Relaxed point defects in YZr11N16 (Pm)

Each is one defect in a periodic cell, named by the atoms that it adds and removes. Nearby atoms may have rearranged, and its site needn't be the most stable one. Unless it was free, the lattice is the bulk crystal's, which may come from another functional.

One interstitial H atom (HN32Y2Zr22), relaxed in r2SCAN with the lattice free:
57
Lattice="0.0004 -6.5874 0.0014 -9.8946 0.0006 -0.0227 -0.005 -9.8788 -10.9044" pbc="T T T"
N -1.483 -13.183 -10.705
N -1.487 -9.889 -10.682
N -3.942 -14.83 -10.645
N -3.942 -11.537 -10.646
Zr -6.002 -14.833 -9.917
Zr -6.003 -11.534 -9.918
Zr -9.233 -9.888 -9.562
Zr -9.225 -13.182 -9.521
Zr -2.344 -14.839 -9.259
Zr -2.347 -11.528 -9.256
N -7.299 -13.182 -8.593
N -7.303 -9.889 -8.6
N -0.164 -11.537 -8.52
N -0.163 -8.241 -8.521
N -4.946 -11.524 -7.976
N -4.948 -8.254 -7.975
N -2.367 -13.183 -7.788
N -2.372 -9.889 -7.798
Zr -7.197 -11.525 -7.083
Zr -7.198 -8.251 -7.084
Zr -4.288 -6.595 -6.863
Zr -4.25 -9.888 -6.814
Zr -1.031 -11.547 -6.471
Zr -1.031 -8.232 -6.472
N -8.872 -11.519 -5.973
N -8.872 -8.256 -5.972
N -6.304 -9.889 -5.674
N -6.343 -6.594 -5.688
N -3.576 -8.221 -5.272
N -3.575 -4.97 -5.273
N -1.093 -9.889 -5.195
N -1.045 -6.596 -5.109
Y -8.798 -9.888 -4.454
Y -8.655 -6.592 -4.541
Zr -5.622 -8.265 -4.086
Zr -5.622 -4.927 -4.087
Zr -2.801 -6.593 -3.974
Zr -2.628 -9.887 -3.812
H -0.512 -6.642 -3.142
N -7.455 -8.253 -3.038
N -4.873 -6.596 -3.014
N -7.454 -4.941 -3.038
N -4.804 -3.301 -3.035
N -2.561 -8.215 -2.376
N -2.563 -4.976 -2.377
N -9.789 -6.599 -2.347
N -9.871 -3.302 -2.344
Zr -7.602 -6.599 -1.616
Zr -7.69 -3.305 -1.564
Zr -0.757 -4.903 -1.258
Zr -0.758 -1.707 -1.252
Zr -3.87 -6.598 -1.05
Zr -3.913 -3.305 -1.03
N -5.963 -6.598 -0.323
N -5.982 -3.305 -0.326
N -8.514 -4.96 -0.193
N -8.513 -1.65 -0.191
